Relaxed structures from a DFT study of these cases:
- the Ag-Cl pair (Ag on Cu's site and Cl on Cu's site) in Cu (Fm-3m); 108-site supercell
- Ag on Cu's site in Cu (Fm-3m); 108-site supercell
- Cl on Cu's site in Cu (Fm-3m); 108-site supercell

They can include metastable forms, forms that only their symmetry keeps from distorting, and reference structures, such as a clean host or a free molecule. Many lattices were held, and may come from another functional. Learned potentials proposed many of the starting structures, and made any amorphous part.

A supercell with Cl in place of Cu (1 Cl and 107 Cu atoms), relaxed in r2SCAN:
108
Lattice="0 0 10.7158 10.7158 0 0 0 10.7158 0" pbc="T T T"
Cu 0.02 0 -0.001
Cu 3.55 0.001 0
Cu 1.785 1.799 0
Cu 0.024 3.596 0
Cu 3.548 3.596 0
Cu 7.144 3.589 0
Cu 1.786 5.359 0
Cu 5.346 5.357 0
Cu 8.942 5.358 0
Cu 0.023 7.121 0
Cu 3.549 7.121 0
Cu 7.144 7.121 0
Cu 1.786 8.918 0
Cu 5.29 8.864 0
Cu 8.996 8.866 -0.001
Cl 7.13 10.682 0.014
Cu 1.786 0 1.798
Cu 0.012 1.795 1.795
Cu 3.559 1.796 1.795
Cu 7.146 1.851 1.85
Cu 1.785 3.579 1.795
Cu 5.35 3.582 1.794
Cu 8.939 3.584 1.794
Cu 0.007 5.358 1.795
Cu 3.565 5.357 1.795
Cu 7.144 5.357 1.798
Cu 1.786 7.137 1.795
Cu 5.348 7.13 1.795
Cu 8.939 7.131 1.795
Cu 0.012 8.921 1.795
Cu 3.559 8.921 1.796
Cu 5.292 0.004 1.851
Cu 8.995 0.002 1.85
Cu 7.144 8.864 1.854
Cu 0.023 0 3.595
Cu 3.549 0 3.595
Cu 7.144 0.001 3.594
Cu 1.786 1.795 3.579
Cu 5.349 1.796 3.585
Cu 8.939 1.795 3.585
Cu 0.006 3.578 3.578
Cu 3.565 3.578 3.578
Cu 7.144 3.596 3.595
Cu 1.786 5.358 3.58
Cu 5.349 5.357 3.579
Cu 8.939 5.357 3.579
Cu 0.006 7.137 3.578
Cu 3.565 7.137 3.578
Cu 7.144 7.121 3.595
Cu 1.786 8.92 3.579
Cu 5.348 8.921 3.585
Cu 8.94 8.921 3.585
Cu 1.787 0 5.357
Cu 5.346 0 5.358
Cu 8.942 0 5.358
Cu 0.007 1.795 5.358
Cu 3.565 1.795 5.358
Cu 7.144 1.799 5.358
Cu 1.786 3.58 5.358
Cu 5.349 3.579 5.358
Cu 8.939 3.579 5.358
Cu 0.008 5.358 5.358
Cu 3.564 5.358 5.358
Cu 7.144 5.359 5.358
Cu 1.786 7.135 5.358
Cu 5.349 7.137 5.358
Cu 8.939 7.137 5.358
Cu 0.007 8.92 5.358
Cu 3.565 8.92 5.358
Cu 7.144 8.918 5.357
Cu 0.024 0 7.12
Cu 3.549 0 7.12
Cu 7.144 0 7.124
Cu 1.786 1.795 7.137
Cu 5.349 1.795 7.132
Cu 8.939 1.795 7.132
Cu 0.006 3.578 7.138
Cu 3.565 3.578 7.138
Cu 7.144 3.596 7.12
Cu 1.786 5.358 7.135
Cu 5.349 5.358 7.137
Cu 8.939 5.358 7.137
Cu 0.006 7.137 7.137
Cu 3.565 7.137 7.137
Cu 7.144 7.121 7.121
Cu 1.786 8.92 7.137
Cu 5.349 8.921 7.132
Cu 8.939 8.921 7.131
Cu 1.786 0 8.917
Cu 5.294 0.002 8.864
Cu 8.995 0.001 8.865
Cu 0.012 1.795 8.921
Cu 3.559 1.795 8.92
Cu 7.145 1.849 8.867
Cu 1.786 3.579 8.921
Cu 5.35 3.584 8.921
Cu 8.938 3.584 8.921
Cu 0.007 5.358 8.921
Cu 3.565 5.357 8.92
Cu 7.144 5.358 8.918
Cu 1.786 7.137 8.92
Cu 5.349 7.131 8.921
Cu 8.939 7.131 8.921
Cu 0.013 8.921 8.921
Cu 3.559 8.921 8.92
Cu 7.145 8.866 8.864
Cu 8.993 1.849 10.715
Cu 5.294 1.851 10.714

A supercell with interstitial Cl (1 Cl and 108 Cu atoms), relaxed in r2SCAN:
109
Lattice="0 0 10.7158 10.7158 0 0 0 10.7158 0" pbc="T T T"
Cu 0 1.394 1.786
Cu 3.64 1.711 1.786
Cu 7.076 1.711 1.786
Cl 0 3.572 1.786
Cu 2.178 3.572 1.786
Cu 5.358 3.572 1.786
Cu 8.538 3.572 1.786
Cu 3.64 5.433 1.786
Cu 7.076 5.433 1.786
Cu 0 5.75 1.786
Cu 1.861 7.211 1.786
Cu 5.358 7.18 1.786
Cu 8.855 7.211 1.786
Cu 0 8.93 1.786
Cu 3.608 8.93 1.786
Cu 7.108 8.93 1.786
Cu 1.861 10.648 1.786
Cu 8.855 10.648 1.786
Cu 5.358 10.68 1.786
Cu 1.819 1.753 3.605
Cu 5.358 1.76 3.598
Cu 8.897 1.753 3.605
Cu 3.64 3.572 3.647
Cu 7.076 3.572 3.647
Cu 1.819 5.391 3.605
Cu 5.358 5.384 3.598
Cu 8.897 5.391 3.605
Cu 0 7.211 3.647
Cu 3.592 7.164 3.595
Cu 7.124 7.164 3.595
Cu 1.812 8.93 3.598
Cu 5.358 8.93 3.591
Cu 8.904 8.93 3.598
Cu 0 10.648 3.647
Cu 3.592 10.695 3.595
Cu 7.124 10.695 3.595
Cu 0 3.572 3.964
Cu 0 1.711 5.425
Cu 3.592 1.763 5.378
Cu 7.124 1.763 5.378
Cu 1.861 3.572 5.425
Cu 5.358 3.572 5.394
Cu 8.855 3.572 5.425
Cu 0 5.433 5.425
Cu 3.592 5.381 5.378
Cu 7.124 5.381 5.378
Cu 1.809 7.164 5.378
Cu 5.358 7.159 5.373
Cu 8.907 7.164 5.378
Cu 0 8.93 5.394
Cu 3.587 8.93 5.373
Cu 7.128 8.93 5.373
Cu 1.809 10.695 5.378
Cu 5.358 10.7 5.373
Cu 8.907 10.695 5.378
Cu 1.812 1.76 7.144
Cu 5.358 1.766 7.144
Cu 8.904 1.76 7.144
Cu 0 3.572 7.144
Cu 3.608 3.572 7.144
Cu 7.108 3.572 7.144
Cu 1.812 5.384 7.144
Cu 5.358 5.377 7.144
Cu 8.904 5.384 7.144
Cu 0 7.18 7.144
Cu 3.587 7.159 7.144
Cu 7.128 7.159 7.144
Cu 1.806 8.93 7.144
Cu 5.358 8.93 7.144
Cu 8.91 8.93 7.144
Cu 0 10.68 7.144
Cu 3.587 10.7 7.144
Cu 7.128 10.7 7.144
Cu 0 1.711 8.862
Cu 3.592 1.763 8.909
Cu 7.124 1.763 8.909
Cu 1.861 3.572 8.862
Cu 5.358 3.572 8.894
Cu 8.855 3.572 8.862
Cu 0 5.433 8.862
Cu 3.592 5.381 8.909
Cu 7.124 5.381 8.909
Cu 1.809 7.164 8.909
Cu 5.358 7.159 8.914
Cu 8.907 7.164 8.909
Cu 0 8.93 8.894
Cu 3.587 8.93 8.914
Cu 7.128 8.93 8.914
Cu 1.809 10.695 8.909
Cu 5.358 10.7 8.914
Cu 8.907 10.695 8.909
Cu 0 3.572 10.323
Cu 3.64 3.572 10.641
Cu 7.076 3.572 10.641
Cu 0 7.211 10.641
Cu 0 10.648 10.641
Cu 1.819 1.753 10.683
Cu 5.358 1.76 10.69
Cu 8.897 1.753 10.683
Cu 1.819 5.391 10.683
Cu 5.358 5.384 10.69
Cu 8.897 5.391 10.683
Cu 3.592 7.164 10.693
Cu 7.124 7.164 10.693
Cu 1.812 8.93 10.69
Cu 5.358 8.93 10.696
Cu 8.904 8.93 10.69
Cu 3.592 10.695 10.693
Cu 7.124 10.695 10.693

A supercell with interstitial Cl (1 Cl and 108 Cu atoms), relaxed in r2SCAN:
109
Lattice="0 0 10.7158 10.7158 0 0 0 10.7158 0" pbc="T T T"
Cu 1.909 5.48 0.008
Cu 7.021 10.593 0.008
Cl 9.823 2.679 0.893
Cu 3.569 1.777 1.795
Cu 7.084 1.765 1.807
Cu 1.846 3.593 1.807
Cu 5.361 3.581 1.795
Cu 0.021 5.418 1.807
Cu 3.599 5.379 1.805
Cu 7.021 5.48 1.778
Cu 8.921 7.141 1.795
Cu 1.807 7.171 1.805
Cu 5.327 7.175 1.797
Cu 0.009 8.933 1.795
Cu 3.603 8.899 1.797
Cu 7.122 8.902 1.805
Cu 1.909 10.593 1.778
Cu 5.33 10.694 1.805
Cu 8.908 10.656 1.807
Cu 0.308 1.478 2.094
Cu 8.622 3.88 2.094
Cu 5.33 1.767 3.593
Cu 8.908 1.765 3.632
Cu 0.021 3.593 3.632
Cu 3.599 3.591 3.593
Cu 1.793 5.365 3.579
Cu 5.339 5.385 3.599
Cu 3.575 7.147 3.591
Cu 0.019 7.171 3.593
Cu 7.117 7.163 3.599
Cu 1.813 8.911 3.599
Cu 5.355 8.927 3.591
Cu 8.911 8.902 3.593
Cu 3.591 10.689 3.599
Cu 7.137 10.709 3.579
Cu 1.909 1.794 3.695
Cu 7.021 3.564 3.695
Cu 8.938 5.48 3.695
Cu 10.708 10.593 3.695
Cu 0.009 1.777 5.355
Cu 3.603 1.775 5.389
Cu 7.122 1.767 5.385
Cu 1.807 3.591 5.385
Cu 5.327 3.583 5.389
Cu 8.921 3.581 5.355
Cu 0.019 5.379 5.385
Cu 3.575 5.377 5.361
Cu 7.117 5.385 5.377
Cu 1.806 7.147 5.361
Cu 5.348 7.154 5.368
Cu 8.919 7.175 5.389
Cu 0.011 8.899 5.389
Cu 3.582 8.92 5.368
Cu 7.124 8.927 5.361
Cu 1.813 10.689 5.377
Cu 5.355 10.696 5.361
Cu 8.911 10.694 5.385
Cu 1.807 1.767 7.116
Cu 5.327 1.775 7.113
Cu 8.921 1.777 7.147
Cu 0.009 3.581 7.147
Cu 3.603 3.583 7.113
Cu 7.122 3.591 7.116
Cu 1.813 5.385 7.125
Cu 5.355 5.377 7.141
Cu 8.911 5.379 7.116
Cu 7.124 7.147 7.141
Cu 0.011 7.175 7.113
Cu 3.582 7.154 7.134
Cu 1.806 8.927 7.141
Cu 5.348 8.92 7.134
Cu 8.919 8.899 7.113
Cu 0.019 10.694 7.116
Cu 3.575 10.696 7.141
Cu 7.117 10.689 7.125
Cu 7.021 1.794 8.807
Cu 1.909 3.564 8.807
Cu 10.708 5.48 8.807
Cu 8.938 10.593 8.807
Cu 0.021 1.765 8.87
Cu 3.599 1.767 8.908
Cu 5.33 3.591 8.908
Cu 8.908 3.593 8.87
Cu 3.591 5.385 8.903
Cu 7.137 5.365 8.923
Cu 5.355 7.147 8.91
Cu 1.813 7.163 8.903
Cu 8.911 7.171 8.908
Cu 0.019 8.902 8.908
Cu 3.575 8.927 8.91
Cu 7.117 8.911 8.903
Cu 1.793 10.709 8.923
Cu 5.339 10.689 8.903
Cu 8.622 1.478 10.408
Cu 0.308 3.88 10.408
Cu 1.846 1.765 10.694
Cu 5.361 1.777 10.707
Cu 3.569 3.581 10.707
Cu 7.084 3.593 10.694
Cu 5.33 5.379 10.697
Cu 8.908 5.418 10.694
Cu 0.009 7.141 10.707
Cu 3.603 7.175 10.705
Cu 7.122 7.171 10.697
Cu 1.807 8.902 10.697
Cu 5.327 8.899 10.705
Cu 8.921 8.933 10.707
Cu 0.021 10.656 10.694
Cu 3.599 10.694 10.697

A supercell with interstitial Cl (1 Cl and 108 Cu atoms), relaxed in r2SCAN:
109
Lattice="0 0 10.7158 10.7158 0 0 0 10.7158 0" pbc="T T T"
Cu 1.266 1.786 0
Cl 3.402 1.786 0
Cu 5.635 1.786 0
Cu 8.955 1.786 0
Cu 7.189 3.618 0
Cu 10.627 3.681 0
Cu 3.626 3.956 0
Cu 1.729 5.414 0
Cu 5.447 5.436 0
Cu 8.911 5.395 0
Cu 3.579 7.144 0
Cu 7.182 7.144 0
Cu 10.683 7.144 0
Cu 1.729 8.873 0
Cu 5.447 8.852 0
Cu 8.911 8.893 0
Cu 3.626 10.332 0
Cu 10.627 10.607 0
Cu 7.189 10.669 0
Cu 7.189 1.786 1.832
Cu 1.754 3.603 1.817
Cu 5.393 3.607 1.821
Cu 8.919 3.598 1.812
Cu 7.165 5.378 1.81
Cu 10.697 5.38 1.809
Cu 1.763 7.144 1.808
Cu 5.387 7.144 1.816
Cu 8.931 7.144 1.805
Cu 7.165 8.91 1.81
Cu 10.697 8.908 1.809
Cu 1.754 10.684 1.817
Cu 5.393 10.681 1.821
Cu 8.919 10.69 1.812
Cu 10.627 1.786 1.895
Cu 3.573 5.424 1.859
Cu 3.573 8.864 1.859
Cu 3.626 1.786 2.17
Cu 1.729 1.786 3.628
Cu 5.447 1.786 3.65
Cu 8.911 1.786 3.609
Cu 3.573 3.645 3.638
Cu 7.165 3.596 3.592
Cu 10.697 3.595 3.594
Cu 1.765 5.377 3.592
Cu 5.383 5.379 3.593
Cu 8.933 5.373 3.587
Cu 3.573 7.144 3.607
Cu 7.163 7.144 3.589
Cu 10.704 7.144 3.586
Cu 1.765 8.91 3.592
Cu 5.383 8.909 3.593
Cu 8.933 8.915 3.587
Cu 3.573 10.643 3.638
Cu 7.165 10.691 3.592
Cu 10.697 10.693 3.594
Cu 3.579 1.786 5.358
Cu 7.182 1.786 5.358
Cu 10.683 1.786 5.358
Cu 1.763 3.594 5.358
Cu 5.387 3.602 5.358
Cu 8.931 3.591 5.358
Cu 3.573 5.393 5.358
Cu 7.163 5.375 5.358
Cu 10.704 5.372 5.358
Cu 1.769 7.144 5.358
Cu 5.379 7.144 5.358
Cu 8.934 7.144 5.358
Cu 3.573 8.895 5.358
Cu 7.163 8.913 5.358
Cu 10.704 8.915 5.358
Cu 1.763 10.694 5.358
Cu 5.387 10.686 5.358
Cu 8.931 10.697 5.358
Cu 1.729 1.786 7.087
Cu 5.447 1.786 7.066
Cu 8.911 1.786 7.107
Cu 3.573 3.645 7.078
Cu 7.165 3.596 7.124
Cu 10.697 3.595 7.122
Cu 1.765 5.377 7.124
Cu 5.383 5.379 7.123
Cu 8.933 5.373 7.129
Cu 3.573 7.144 7.109
Cu 7.163 7.144 7.127
Cu 10.704 7.144 7.129
Cu 1.765 8.91 7.124
Cu 5.383 8.909 7.123
Cu 8.933 8.915 7.129
Cu 3.573 10.643 7.078
Cu 7.165 10.691 7.124
Cu 10.697 10.693 7.122
Cu 3.626 1.786 8.546
Cu 10.627 1.786 8.821
Cu 7.189 1.786 8.883
Cu 1.754 3.603 8.898
Cu 5.393 3.607 8.895
Cu 8.919 3.598 8.904
Cu 3.573 5.424 8.857
Cu 7.165 5.378 8.905
Cu 10.697 5.38 8.907
Cu 1.763 7.144 8.908
Cu 5.387 7.144 8.9
Cu 8.931 7.144 8.911
Cu 3.573 8.864 8.857
Cu 7.165 8.91 8.905
Cu 10.697 8.908 8.907
Cu 1.754 10.684 8.898
Cu 5.393 10.681 8.895
Cu 8.919 10.69 8.904

A supercell with interstitial Cl (1 Cl and 108 Cu atoms), relaxed in r2SCAN:
109
Lattice="0 0 10.7158 10.7158 0 0 0 10.7158 0" pbc="T T T"
Cu 0.038 0.001 0.01
Cu 3.535 0.002 0.01
Cu 1.786 1.807 -0.001
Cu 5.331 1.814 0.005
Cu 8.958 1.814 0.005
Cu 7.145 3.61 0.01
Cu 8.951 5.358 -0.001
Cu 7.146 7.107 0.01
Cu 5.334 8.906 0.006
Cu 8.958 8.903 0.005
Cu 1.781 0.001 1.748
Cu 5.301 0.002 1.732
Cu 8.993 0 1.727
Cu 7.144 1.849 1.727
Cu 7.145 5.353 1.748
Cu 7.146 8.873 1.732
Cu 0.02 1.81 1.765
Cu 3.551 1.812 1.765
Cu 1.786 3.589 1.769
Cu 5.334 3.593 1.765
Cu 8.954 3.592 1.765
Cu 0.017 5.358 1.769
Cu 3.556 5.359 1.769
Cu 1.787 7.128 1.769
Cu 5.335 7.124 1.764
Cu 8.956 7.123 1.765
Cu 0.021 8.906 1.765
Cu 3.552 8.907 1.764
Cu 7.156 0.012 3.243
Cu 0.068 -0.001 3.497
Cu 3.492 0.001 3.479
Cu 1.783 1.815 3.544
Cu 5.324 1.821 3.537
Cu 8.963 1.82 3.536
Cu 0.019 3.591 3.548
Cu 3.551 3.594 3.548
Cu 7.143 3.64 3.497
Cu 5.33 5.356 3.545
Cu 8.959 5.355 3.544
Cu 0.022 7.123 3.548
Cu 3.552 7.124 3.548
Cu 7.145 7.064 3.479
Cu 1.784 8.902 3.545
Cu 5.326 8.898 3.537
Cu 8.965 8.896 3.537
Cu 1.786 5.358 3.553
Cu 4.939 0.015 5.325
Cu 9.287 0.012 5.328
Cu 7.156 2.143 5.328
Cu 7.159 8.511 5.325
Cu 1.793 0 5.356
Cu 0.062 1.855 5.357
Cu 3.497 1.873 5.358
Cu 1.78 3.608 5.357
Cu 5.294 3.631 5.358
Cu 8.999 3.634 5.357
Cu 0.036 5.352 5.357
Cu 3.536 5.354 5.357
Cu 7.144 5.365 5.356
Cu 1.782 7.108 5.357
Cu 5.279 7.075 5.358
Cu 9.017 7.069 5.358
Cu 0.059 8.866 5.358
Cu 3.503 8.851 5.358
Cl 7.101 10.673 5.451
Cu 0.055 -0.001 7.202
Cu 3.507 0 7.217
Cu 1.783 1.811 7.169
Cu 5.325 1.818 7.177
Cu 8.961 1.818 7.179
Cu 0.019 3.591 7.166
Cu 3.552 3.594 7.166
Cu 7.143 3.627 7.202
Cu 1.786 5.358 7.161
Cu 5.334 5.356 7.168
Cu 8.954 5.355 7.169
Cu 0.022 7.124 7.166
Cu 3.552 7.124 7.166
Cu 7.144 7.079 7.217
Cu 1.784 8.906 7.168
Cu 5.326 8.898 7.179
Cu 8.961 8.897 7.177
Cu 7.16 0.016 7.605
Cu 0.022 1.81 8.949
Cu 3.55 1.811 8.95
Cu 1.786 3.589 8.944
Cu 5.334 3.595 8.949
Cu 8.954 3.594 8.949
Cu 0.017 5.358 8.944
Cu 3.557 5.359 8.944
Cu 1.787 7.129 8.944
Cu 8.955 7.122 8.95
Cu 0.023 8.906 8.949
Cu 1.782 0.001 8.963
Cu 5.269 0.001 9.007
Cu 9.029 -0.001 9.013
Cu 7.143 1.885 9.013
Cu 7.145 5.354 8.963
Cu 5.336 7.123 8.951
Cu 7.145 8.841 9.007
Cu 3.551 8.908 8.951
Cu 7.145 0.002 10.703
Cu 0.017 3.589 10.714
Cu 3.556 3.59 10.714
Cu 1.787 5.359 10.714
Cu 5.34 5.359 10.714
Cu 0.018 7.128 10.714
Cu 3.557 7.129 10.714
Cu 1.787 8.912 10.714

A supercell with Ag in place of Cu and Cl in place of Cu (1 Ag, 1 Cl and 106 Cu atoms), relaxed in r2SCAN:
108
Lattice="0 0 10.7158 10.7158 0 0 0 10.7158 0" pbc="T T T"
Cu 3.573 0.016 0
Cu 0.042 0.073 0
Cu 1.806 1.81 0
Cu 5.311 1.834 0
Cu 8.972 1.845 0
Cu 0.024 3.588 0
Cu 3.567 3.577 0
Cu 7.129 3.572 0
Cu 1.817 5.326 0
Cu 5.332 5.338 0
Cu 8.924 5.327 0
Cu 0.109 7.04 0
Cu 3.555 7.121 0
Cu 7.062 7.098 0
Cl 9.101 8.687 0
Cu 1.813 8.937 0
Cu 5.295 8.89 0
Ag 7.147 10.715 0
Cu 1.796 0.013 1.792
Cu 5.313 0.006 1.832
Cu 0.019 1.808 1.804
Cu 3.568 1.794 1.797
Cu 7.141 1.832 1.832
Cu 1.798 3.569 1.8
Cu 5.349 3.576 1.798
Cu 8.933 3.585 1.806
Cu 0.013 5.338 1.805
Cu 3.572 5.345 1.8
Cu 7.13 5.348 1.793
Cu 1.804 7.13 1.806
Cu 5.333 7.125 1.806
Cu 3.559 8.927 1.806
Cu 8.972 0.075 1.898
Cu 8.92 7.073 1.875
Cu 0.07 8.941 1.867
Cu 7.067 8.892 1.902
Cu 0.023 0.014 3.603
Cu 3.562 0.012 3.588
Cu 7.134 0.012 3.584
Cu 1.797 1.795 3.582
Cu 5.348 1.797 3.584
Cu 8.934 1.826 3.612
Cu 0.015 3.573 3.585
Cu 3.573 3.57 3.581
Cu 7.132 3.583 3.588
Cu 1.796 5.346 3.581
Cu 5.347 5.347 3.582
Cu 8.933 5.337 3.598
Cu 0.015 7.13 3.59
Cu 3.57 7.129 3.585
Cu 7.128 7.122 3.604
Cu 1.807 8.927 3.598
Cu 5.318 8.926 3.613
Cu 8.93 8.932 3.605
Cu 1.798 0.012 5.358
Cu 5.349 0.013 5.358
Cu 8.928 0.019 5.358
Cu 0.015 1.798 5.358
Cu 3.573 1.797 5.358
Cu 7.132 1.796 5.358
Cu 1.799 3.571 5.358
Cu 5.346 3.572 5.358
Cu 8.932 3.585 5.358
Cu 0.015 5.348 5.358
Cu 3.571 5.345 5.358
Cu 7.131 5.347 5.358
Cu 1.795 7.129 5.358
Cu 5.344 7.13 5.358
Cu 8.933 7.13 5.358
Cu 0.015 8.927 5.358
Cu 3.56 8.928 5.358
Cu 7.127 8.933 5.358
Cu 0.023 0.014 7.113
Cu 3.562 0.012 7.128
Cu 7.134 0.012 7.132
Cu 1.797 1.795 7.134
Cu 5.348 1.797 7.132
Cu 8.934 1.826 7.103
Cu 0.015 3.573 7.131
Cu 3.573 3.57 7.134
Cu 7.132 3.583 7.128
Cu 1.796 5.346 7.134
Cu 5.347 5.347 7.134
Cu 8.933 5.337 7.118
Cu 0.015 7.13 7.126
Cu 3.57 7.129 7.131
Cu 7.128 7.122 7.112
Cu 1.807 8.927 7.118
Cu 5.318 8.926 7.103
Cu 8.93 8.932 7.111
Cu 8.972 0.075 8.818
Cu 8.92 7.073 8.841
Cu 0.07 8.941 8.848
Cu 7.067 8.892 8.814
Cu 1.796 0.013 8.924
Cu 5.313 0.006 8.884
Cu 0.019 1.808 8.911
Cu 3.568 1.794 8.919
Cu 7.141 1.832 8.884
Cu 1.798 3.569 8.916
Cu 5.349 3.576 8.918
Cu 8.933 3.585 8.91
Cu 0.013 5.338 8.911
Cu 3.572 5.345 8.916
Cu 7.13 5.348 8.923
Cu 1.804 7.13 8.91
Cu 5.333 7.125 8.91
Cu 3.559 8.927 8.91

A supercell with Ag in place of Cu and Cl in place of Cu (1 Ag, 1 Cl and 106 Cu atoms), relaxed in r2SCAN:
108
Lattice="0 0 10.7158 10.7158 0 0 0 10.7158 0" pbc="T T T"
Cl 3.65 0 0
Ag 7.147 0 0
Cu 10.696 0 0
Cu 1.727 1.845 0
Cu 8.968 1.843 0
Cu 5.377 1.921 0
Cu 3.554 3.608 0
Cu 7.169 3.598 0
Cu 10.706 3.606 0
Cu 1.771 5.358 0
Cu 5.368 5.358 0
Cu 8.933 5.358 0
Cu 3.554 7.108 0
Cu 7.169 7.117 0
Cu 10.706 7.11 0
Cu 5.377 8.795 0
Cu 1.727 8.871 0
Cu 8.968 8.872 0
Cu 1.727 0 1.845
Cu 8.968 0 1.843
Cu 0 1.8 1.8
Cu 7.149 1.839 1.839
Cu 1.777 3.587 1.798
Cu 5.359 3.602 1.809
Cu 8.938 3.589 1.802
Cu -0.001 5.358 1.799
Cu 3.565 5.358 1.804
Cu 7.154 5.358 1.798
Cu 1.777 7.129 1.798
Cu 5.359 7.113 1.809
Cu 8.938 7.127 1.802
Cu 0 8.916 1.8
Cu 7.149 8.877 1.839
Cu 5.377 0 1.921
Cu 3.564 1.859 1.859
Cu 3.564 8.857 1.859
Cu 3.554 0 3.608
Cu 7.169 0 3.598
Cu 10.706 0 3.606
Cu 1.777 1.798 3.587
Cu 5.359 1.809 3.602
Cu 8.938 1.802 3.589
Cu 3.566 3.601 3.601
Cu 7.154 3.592 3.592
Cu 10.715 3.581 3.581
Cu 1.775 5.358 3.581
Cu 5.365 5.358 3.587
Cu 8.938 5.358 3.584
Cu 3.566 7.115 3.601
Cu 7.154 7.124 3.592
Cu 10.715 7.135 3.581
Cu 1.777 8.918 3.587
Cu 5.359 8.907 3.602
Cu 8.938 8.913 3.589
Cu 1.771 0 5.358
Cu 5.368 0 5.358
Cu 8.933 0 5.358
Cu -0.001 1.799 5.358
Cu 3.565 1.804 5.358
Cu 7.154 1.798 5.358
Cu 1.775 3.581 5.358
Cu 5.365 3.587 5.358
Cu 8.938 3.584 5.358
Cu 3.568 5.358 5.358
Cu 7.158 5.358 5.358
Cu 10.712 5.358 5.358
Cu 1.775 7.134 5.358
Cu 5.365 7.129 5.358
Cu 8.938 7.132 5.358
Cu -0.001 8.917 5.358
Cu 3.565 8.912 5.358
Cu 7.154 8.918 5.358
Cu 3.554 0 7.108
Cu 7.169 0 7.117
Cu 10.706 0 7.11
Cu 1.777 1.798 7.129
Cu 5.359 1.809 7.113
Cu 8.938 1.802 7.127
Cu 3.566 3.601 7.115
Cu 7.154 3.592 7.124
Cu 10.715 3.581 7.135
Cu 1.775 5.358 7.134
Cu 5.365 5.358 7.129
Cu 8.938 5.358 7.132
Cu 3.566 7.115 7.115
Cu 7.154 7.124 7.124
Cu 10.715 7.135 7.135
Cu 1.777 8.918 7.129
Cu 5.359 8.907 7.113
Cu 8.938 8.913 7.127
Cu 5.377 0 8.795
Cu 1.727 0 8.871
Cu 8.968 0 8.872
Cu 0 1.8 8.916
Cu 7.149 1.839 8.877
Cu 3.564 1.859 8.857
Cu 1.777 3.587 8.918
Cu 5.359 3.602 8.907
Cu 8.938 3.589 8.913
Cu -0.001 5.358 8.917
Cu 3.565 5.358 8.912
Cu 7.154 5.358 8.918
Cu 1.777 7.129 8.918
Cu 5.359 7.113 8.907
Cu 8.938 7.127 8.913
Cu 0 8.916 8.916
Cu 3.564 8.857 8.857
Cu 7.149 8.877 8.877

A supercell with Ag in place of Cu and Cl in place of Cu (1 Ag, 1 Cl and 106 Cu atoms), relaxed in r2SCAN:
108
Lattice="0 0 10.7158 10.7158 0 0 0 10.7158 0" pbc="T T T"
Ag 7.143 -0.001 0.003
Cu 1.813 1.787 0.024
Cu 5.297 1.833 0.02
Cu 8.977 1.833 0.018
Cu 0.021 3.593 0.011
Cu 3.558 3.596 0.009
Cu 7.135 3.585 0.014
Cu 1.791 5.363 0.008
Cu 5.35 5.367 0.009
Cu 8.931 5.385 0.024
Cu 0.024 7.13 0.009
Cu 3.559 7.131 0.011
Cu 7.135 7.148 0.007
Cu 1.795 8.922 0.009
Cu 5.311 8.883 0.006
Cu 8.977 8.869 0.02
Cu 0.014 10.707 0.014
Cu 3.576 10.707 0.007
Cu 0.025 1.794 1.792
Cu 3.564 1.794 1.793
Cu 7.133 1.835 1.83
Cu 1.792 3.585 1.791
Cu 5.344 3.594 1.794
Cu 8.938 3.597 1.792
Cu 0.013 5.364 1.791
Cu 3.567 5.366 1.793
Cu 7.135 5.367 1.788
Cu 1.794 7.139 1.793
Cu 5.342 7.134 1.794
Cu 8.938 7.136 1.793
Cu 0.023 8.916 1.794
Cu 3.562 8.914 1.794
Cu 7.135 8.881 1.829
Cu 1.795 10.707 1.788
Cu 5.309 10.707 1.829
Cu 8.979 10.705 1.83
Cu 1.809 1.79 3.553
Cu 5.328 1.793 3.559
Cu 8.939 1.795 3.563
Cu 0.011 3.583 3.565
Cu 3.567 3.584 3.57
Cu 7.137 3.596 3.574
Cu 1.79 5.362 3.57
Cu 5.347 5.364 3.57
Cu 8.934 5.381 3.553
Cu 0.012 7.139 3.57
Cu 3.567 7.139 3.568
Cu 7.134 7.131 3.578
Cu 1.792 8.918 3.57
Cu 5.344 8.916 3.576
Cu 8.937 8.9 3.559
Cu 0.024 10.709 3.574
Cu 3.559 10.706 3.578
Cu 7.135 10.707 3.557
Cu 0.065 1.79 5.301
Cu 3.566 1.79 5.344
Cu 7.08 1.788 5.291
Cu 5.34 3.585 5.348
Cu 8.934 3.636 5.301
Cu 3.566 5.363 5.348
Cu 7.134 5.37 5.348
Cu 1.791 7.138 5.348
Cu 5.345 7.139 5.348
Cu 8.933 7.138 5.344
Cu 0.013 8.912 5.348
Cu 3.567 8.917 5.348
Cu 7.134 8.915 5.347
Cu 1.798 10.706 5.348
Cu 5.343 10.706 5.347
Cu 8.931 10.652 5.291
Cu 1.795 3.582 5.35
Cu 0.01 5.367 5.35
Cu 1.804 1.789 7.14
Cu 5.325 1.794 7.128
Cu 0.062 3.634 7.143
Cu 3.566 3.588 7.138
Cu 7.076 3.653 7.132
Cu 1.807 5.379 7.14
Cu 5.327 5.383 7.139
Cu 8.933 5.376 7.14
Cu 0.016 7.138 7.138
Cu 3.567 7.139 7.14
Cu 7.131 7.129 7.129
Cu 1.811 8.899 7.139
Cu 5.327 8.899 7.133
Cu 8.938 8.897 7.128
Cu 0.082 10.648 7.132
Cu 7.072 10.644 7.143
Cu 3.557 10.703 7.129
Cl 8.898 1.754 7.161
Cu 3.561 1.794 8.934
Cu 7.063 1.853 8.942
Cu 1.798 3.586 8.934
Cu 5.329 3.601 8.931
Cu 0.014 5.37 8.934
Cu 3.564 5.366 8.936
Cu 7.133 5.373 8.939
Cu 1.794 7.136 8.936
Cu 5.343 7.133 8.933
Cu 8.938 7.133 8.934
Cu 0.029 8.901 8.931
Cu 3.561 8.915 8.933
Cu 7.138 8.873 8.892
Cu 8.997 10.635 8.942
Cu 1.801 10.705 8.939
Cu 5.301 10.71 8.892
Cu 0.079 1.792 8.988
Cu 8.936 3.651 8.988
